Relaxed crystal structures

Mo2C (P-31m), relaxed in r2SCAN:
{"group": "P-31m", "cell": {"a": 5.214, "c": 4.756}, "sites": [["Mo", "6k", 0.3333, 0, 0.2485], ["C", "1a", 0, 0, 0], ["C", "2d", "1/3", "2/3", 0.5]]}

TaMo2N3 (P-6m2), relaxed in r2SCAN:
{"group": "P-6m2", "cell": {"a": 2.882, "c": 8.558}, "sites": [["Ta", "1a", 0, 0, 0], ["Mo", "2g", 0, 0, 0.3363], ["N", "2h", "1/3", "2/3", 0.1639], ["N", "1f", "2/3", "1/3", 0.5]]}

TaMo2N3 (P3m1), relaxed in r2SCAN:
{"group": "P3m1", "cell": {"a": 5.789, "c": 8.529}, "sites": [["Ta", "1a", 0, 0, 0], ["Ta", "3d", 0.4999, 0.5001, 0.0003], ["Mo", "1a", 0, 0, 0.3375], ["Mo", "3d", 0.4867, 0.5133, 0.336], ["Mo", "1a", 0, 0, 0.664], ["Mo", "3d", 0.5138, 0.4862, 0.6645], ["N", "3d", 0.1671, 0.8329, 0.1627], ["N", "1c", "2/3", "1/3", 0.1721], ["N", "3d", 0.8327, 0.1673, 0.4954], ["N", "1b", "1/3", "2/3", 0.5171], ["N", "3d", 0.1669, 0.8331, 0.8336], ["N", "1c", "2/3", "1/3", 0.8418]]}

TaMo2N3 (Pmn21), no spin, relaxed in r2SCAN:
{"group": "Pmn2_1", "cell": {"a": 2.886, "b": 8.52, "c": 5.04}, "sites": [["Ta", "2a", 0, 0.0012, 0], ["Mo", "2a", 0, 0.3367, 0.0275], ["Mo", "2a", 0, 0.6648, 0.9727], ["N", "2a", 0, 0.1607, 0.3332], ["N", "2a", 0, 0.4885, 0.6677], ["N", "2a", 0, 0.8304, 0.3328]]}

NbMo2N3 (Pmn21), relaxed in r2SCAN:
{"group": "Pmn2_1", "cell": {"a": 2.889, "b": 8.51, "c": 5.048}, "sites": [["Nb", "2a", 0, 0.0012, 0], ["Mo", "2a", 0, 0.3367, 0.0278], ["Mo", "2a", 0, 0.6649, 0.9716], ["N", "2a", 0, 0.1623, 0.3333], ["N", "2a", 0, 0.4884, 0.6671], ["N", "2a", 0, 0.8278, 0.3326]]}

Mo5N6 (P63/mcm), no spin, relaxed in r2SCAN:
{"group": "P6_3/mcm", "cell": {"a": 4.878, "c": 11.123}, "sites": [["Mo", "2a", 0, 0, 0.25], ["Mo", "4c", "1/3", "2/3", 0.25], ["Mo", "4d", "1/3", "2/3", 0], ["N", "12k", 0.3336, 0, 0.131]]}

Nb4Mo9N14 (P63/m), relaxed in r2SCAN:
{"group": "P6_3/m", "cell": {"a": 7.646, "c": 11.25}, "sites": [["Nb", "2a", 0, 0, 0.25], ["Nb", "6h", 0.2807, 0.8562, 0.25], ["Mo", "6h", 0.711, 0.14, 0.25], ["Mo", "12i", 0.297, 0.8506, -0.0002], ["N", "12i", 0.2026, 0.2488, 0.1285], ["N", "12i", 0.4721, 0.0964, 0.128], ["N", "4f", "1/3", "2/3", 0.1294]]}

V4Mo9N14 (P63/m), relaxed in r2SCAN:
{"group": "P6_3/m", "cell": {"a": 7.42, "c": 11.06}, "sites": [["V", "2a", 0, 0, 0.25], ["V", "6h", 0.2803, 0.853, 0.25], ["Mo", "6h", 0.7127, 0.1364, 0.25], ["Mo", "12i", 0.2917, 0.853, 0.0027], ["N", "12i", 0.1916, 0.2446, 0.1325], ["N", "12i", 0.4696, 0.0905, 0.1313], ["N", "4f", "1/3", "2/3", 0.1352]]}

V2Mo5N8 (P63/mcm), no spin, relaxed in r2SCAN:
{"group": "P6_3/mcm", "cell": {"a": 4.848, "c": 43.847}, "sites": [["Mo", "4d", "1/3", "2/3", 0], ["V", "4e", 0, 0, 0.0594], ["V", "8h", "1/3", "2/3", 0.0606], ["Mo", "4e", 0, 0, 0.1239], ["Mo", "8h", "1/3", "2/3", 0.1227], ["Mo", "8h", "1/3", "2/3", 0.1865], ["Mo", "2a", 0, 0, 0.25], ["Mo", "4c", "1/3", "2/3", 0.25], ["N", "12k", 0.336, 0, 0.0327], ["N", "12k", 0.3331, 0, 0.0915], ["N", "12k", 0.3324, 0, 0.1533], ["N", "12k", 0.6669, 0, 0.2197]]}

V2Mo5N8 (P31m), relaxed in r2SCAN:
{"group": "P31m", "cell": {"a": 4.84, "c": 43.914}, "sites": [["V", "1a", 0, 0, 0], ["V", "2b", "1/3", "2/3", 0], ["V", "1a", 0, 0, 0.0595], ["V", "2b", "1/3", "2/3", 0.0596], ["V", "1a", 0, 0, 0.9402], ["V", "2b", "1/3", "2/3", 0.9407], ["Mo", "1a", 0, 0, 0.1209], ["V", "2b", "1/3", "2/3", 0.1198], ["V", "1a", 0, 0, 0.8779], ["Mo", "2b", "1/3", "2/3", 0.8794], ["Mo", "2b", "1/3", "2/3", 0.1812], ["Mo", "2b", "1/3", "2/3", 0.8166], ["Mo", "1a", 0, 0, 0.2451], ["Mo", "2b", "1/3", "2/3", 0.2449], ["Mo", "1a", 0, 0, 0.753], ["Mo", "2b", "1/3", "2/3", 0.7531], ["Mo", "2b", "1/3", "2/3", 0.3084], ["Mo", "2b", "1/3", "2/3", 0.6896], ["Mo", "1a", 0, 0, 0.372], ["Mo", "2b", "1/3", "2/3", 0.3719], ["Mo", "1a", 0, 0, 0.626], ["Mo", "2b", "1/3", "2/3", 0.626], ["Mo", "2b", "1/3", "2/3", 0.4355], ["Mo", "2b", "1/3", "2/3", 0.5625], ["Mo", "1a", 0, 0, 0.499], ["Mo", "2b", "1/3", "2/3", 0.499], ["N", "3c", 0.3331, 0, 0.0298], ["N", "3c", 0.3333, 0, 0.9701], ["N", "3c", 0.3377, 0, 0.0893], ["N", "3c", 0.3288, 0, 0.9105], ["N", "3c", 0.3414, 0, 0.1487], ["N", "3c", 0.3267, 0, 0.8496], ["N", "3c", 0.6677, 0, 0.2149], ["N", "3c", 0.6667, 0, 0.7833], ["N", "3c", 0.6664, 0, 0.2753], ["N", "3c", 0.6667, 0, 0.7228], ["N", "3c", 0.3329, 0, 0.3417], ["N", "3c", 0.3332, 0, 0.6563], ["N", "3c", 0.3333, 0, 0.4022], ["N", "3c", 0.3332, 0, 0.5958], ["N", "3c", 0.6668, 0, 0.4688], ["N", "3c", 0.6668, 0, 0.5293]]}

MoN (Pnma), no spin, relaxed in r2SCAN:
{"group": "Pnma", "cell": {"a": 5.617, "b": 2.854, "c": 5.017}, "sites": [["Mo", "4c", 0.0022, 0.25, 0.2221], ["N", "4c", 0.2333, 0.25, 0.582]]}

VMo2N3 (Pmn21), relaxed in r2SCAN:
{"group": "Pmn2_1", "cell": {"a": 2.806, "b": 8.336, "c": 4.877}, "sites": [["V", "2a", 0, 0.0009, 0], ["Mo", "2a", 0, 0.3289, 0.0192], ["Mo", "2a", 0, 0.6717, 0.9816], ["N", "2a", 0, 0.1486, 0.3344], ["N", "2a", 0, 0.4919, 0.6668], ["N", "2a", 0, 0.8425, 0.3326]]}

VMo2N3 (P21/m), no spin, relaxed in r2SCAN:
{"group": "P2_1/m", "cell": {"a": 4.879, "b": 2.808, "c": 16.656, "beta": 89.98}, "sites": [["Mo", "2e", 0.7629, 0.25, 0.0002], ["V", "2e", 0.7502, 0.25, 0.1647], ["Mo", "2e", 0.7295, 0.25, 0.329], ["Mo", "2e", 0.7727, 0.25, 0.5001], ["Mo", "2e", 0.7313, 0.25, 0.6716], ["V", "2e", 0.7501, 0.25, 0.8359], ["N", "2e", 0.4176, 0.25, 0.0862], ["N", "2e", 0.416, 0.25, 0.2389], ["N", "2e", 0.0827, 0.25, 0.4094], ["N", "2e", 0.4165, 0.25, 0.5815], ["N", "2e", 0.0829, 0.25, 0.7568], ["N", "2e", 0.0843, 0.25, 0.9107]]}

VMoN2 (P63/mmc), no spin, relaxed in r2SCAN:
{"group": "P6_3/mmc", "cell": {"a": 2.78, "c": 11.009}, "sites": [["Mo", "2a", 0, 0, 0], ["V", "2b", 0, 0, 0.25], ["N", "4f", "1/3", "2/3", 0.1338]]}

V14Mo31N48 (P-31m), relaxed in r2SCAN:
{"group": "P-31m", "cell": {"a": 4.841, "c": 44.295}, "sites": [["Mo", "2c", "1/3", "2/3", 0], ["Mo", "2e", 0, 0, 0.0629], ["Mo", "4h", "1/3", "2/3", 0.0629], ["Mo", "4h", "1/3", "2/3", 0.1259], ["V", "2e", 0, 0, 0.1868], ["Mo", "4h", "1/3", "2/3", 0.1883], ["Mo", "2e", 0, 0, 0.2516], ["Mo", "4h", "1/3", "2/3", 0.2523], ["V", "2e", 0, 0, 0.3139], ["V", "4h", "1/3", "2/3", 0.314], ["Mo", "2e", 0, 0, 0.376], ["Mo", "4h", "1/3", "2/3", 0.376], ["V", "2e", 0, 0, 0.438], ["V", "4h", "1/3", "2/3", 0.438], ["Mo", "1b", 0, 0, 0.5], ["Mo", "2d", "1/3", "2/3", 0.5], ["N", "6k", 0.3333, 0, 0.033], ["N", "6k", 0.3334, 0, 0.0929], ["N", "6k", 0.6732, 0, 0.1586], ["N", "6k", 0.6723, 0, 0.2182], ["N", "6k", 0.3338, 0, 0.285], ["N", "6k", 0.3334, 0, 0.3428], ["N", "6k", 0.6667, 0, 0.4091], ["N", "6k", 0.6667, 0, 0.4669]]}

V6Mo13N20 (P-31m), relaxed in r2SCAN:
{"group": "P-31m", "cell": {"a": 4.845, "c": 55.431}, "sites": [["Mo", "2c", "1/3", "2/3", 0], ["Mo", "2e", 0, 0, 0.0503], ["Mo", "4h", "1/3", "2/3", 0.0503], ["Mo", "4h", "1/3", "2/3", 0.1006], ["Mo", "2e", 0, 0, 0.1501], ["Mo", "4h", "1/3", "2/3", 0.1511], ["Mo", "2e", 0, 0, 0.2029], ["Mo", "4h", "1/3", "2/3", 0.2031], ["V", "2e", 0, 0, 0.2524], ["V", "4h", "1/3", "2/3", 0.2524], ["Mo", "2e", 0, 0, 0.3019], ["Mo", "4h", "1/3", "2/3", 0.3019], ["V", "2e", 0, 0, 0.3514], ["V", "4h", "1/3", "2/3", 0.3514], ["Mo", "2e", 0, 0, 0.4009], ["Mo", "4h", "1/3", "2/3", 0.4009], ["V", "2e", 0, 0, 0.4505], ["V", "4h", "1/3", "2/3", 0.4505], ["Mo", "1b", 0, 0, 0.5], ["Mo", "2d", "1/3", "2/3", 0.5], ["N", "6k", 0.3334, 0, 0.0264], ["N", "6k", 0.3331, 0, 0.0743], ["N", "6k", 0.6676, 0, 0.1268], ["N", "6k", 0.6657, 0, 0.1755], ["N", "6k", 0.3331, 0, 0.2291], ["N", "6k", 0.3333, 0, 0.2753], ["N", "6k", 0.6667, 0, 0.3283], ["N", "6k", 0.6667, 0, 0.3745], ["N", "6k", 0.3334, 0, 0.4274], ["N", "6k", 0.3334, 0, 0.4735]]}

V6Mo13N20 (P-3), relaxed in r2SCAN:
{"group": "P-3", "cell": {"a": 4.847, "c": 55.376}, "sites": [["Mo", "2d", "1/3", "2/3", 0.0002], ["Mo", "2c", 0, 0, 0.0493], ["Mo", "2d", "1/3", "2/3", 0.0511], ["Mo", "2d", "1/3", "2/3", 0.9498], ["Mo", "2c", 0, 0, 0.1003], ["Mo", "2d", "1/3", "2/3", 0.8995], ["Mo", "2c", 0, 0, 0.1509], ["Mo", "2d", "1/3", "2/3", 0.1499], ["Mo", "2d", "1/3", "2/3", 0.8491], ["Mo", "2c", 0, 0, 0.2029], ["Mo", "2d", "1/3", "2/3", 0.2027], ["Mo", "2d", "1/3", "2/3", 0.7971], ["V", "2c", 0, 0, 0.2522], ["V", "2d", "1/3", "2/3", 0.2522], ["V", "2d", "1/3", "2/3", 0.7478], ["Mo", "2c", 0, 0, 0.3017], ["Mo", "2d", "1/3", "2/3", 0.3018], ["Mo", "2d", "1/3", "2/3", 0.6982], ["V", "2c", 0, 0, 0.3513], ["V", "2d", "1/3", "2/3", 0.3513], ["V", "2d", "1/3", "2/3", 0.6487], ["Mo", "2c", 0, 0, 0.4009], ["Mo", "2d", "1/3", "2/3", 0.4009], ["Mo", "2d", "1/3", "2/3", 0.5991], ["V", "2c", 0, 0, 0.4504], ["V", "2d", "1/3", "2/3", 0.4504], ["V", "2d", "1/3", "2/3", 0.5496], ["Mo", "1b", 0, 0, 0.5], ["Mo", "2d", "1/3", "2/3", 0.5], ["N", "6g", 0.3335, 0.0007, 0.0262], ["N", "6g", 0.3341, 0.0004, 0.0742], ["N", "6g", 0.6653, -0.0013, 0.1266], ["N", "6g", 0.6676, 0.001, 0.1753], ["N", "6g", 0.3333, -0.0002, 0.2289], ["N", "6g", 0.3333, 0, 0.2752], ["N", "6g", 0.6666, 0, 0.3282], ["N", "6g", 0.6666, 0, 0.3744], ["N", "6g", 0.3333, 0, 0.4274], ["N", "6g", 0.3333, 0, 0.4735]]}

V6Mo13N20 (P-31m), relaxed in r2SCAN:
{"group": "P-31m", "cell": {"a": 4.947, "c": 54.627}, "sites": [["Mo", "2c", "1/3", "2/3", 0], ["Mo", "2e", 0, 0, 0.0506], ["Mo", "4h", "1/3", "2/3", 0.0506], ["Mo", "4h", "1/3", "2/3", 0.1012], ["Mo", "2e", 0, 0, 0.1509], ["Mo", "4h", "1/3", "2/3", 0.1519], ["V", "2e", 0, 0, 0.2008], ["V", "4h", "1/3", "2/3", 0.2014], ["Mo", "6k", 0.6663, 0, 0.2503], ["V", "2e", 0, 0, 0.2997], ["V", "4h", "1/3", "2/3", 0.2997], ["Mo", "6k", 0.3338, 0, 0.3491], ["V", "2e", 0, 0, 0.3985], ["V", "4h", "1/3", "2/3", 0.3985], ["Mo", "6k", 0.6665, 0, 0.4478], ["Mo", "1b", 0, 0, 0.5], ["Mo", "2d", "1/3", "2/3", 0.5], ["N", "6k", 0.3342, 0, 0.0265], ["N", "6k", 0.3342, 0, 0.0747], ["N", "6k", 0.6671, 0, 0.1276], ["N", "6k", 0.6638, 0, 0.1766], ["N", "6k", 0.334, 0, 0.226], ["N", "6k", 0.3347, 0, 0.2745], ["N", "6k", 0.6652, 0, 0.3249], ["N", "6k", 0.6653, 0, 0.3733], ["N", "6k", 0.3347, 0, 0.4238], ["N", "6k", 0.3331, 0, 0.4725]]}
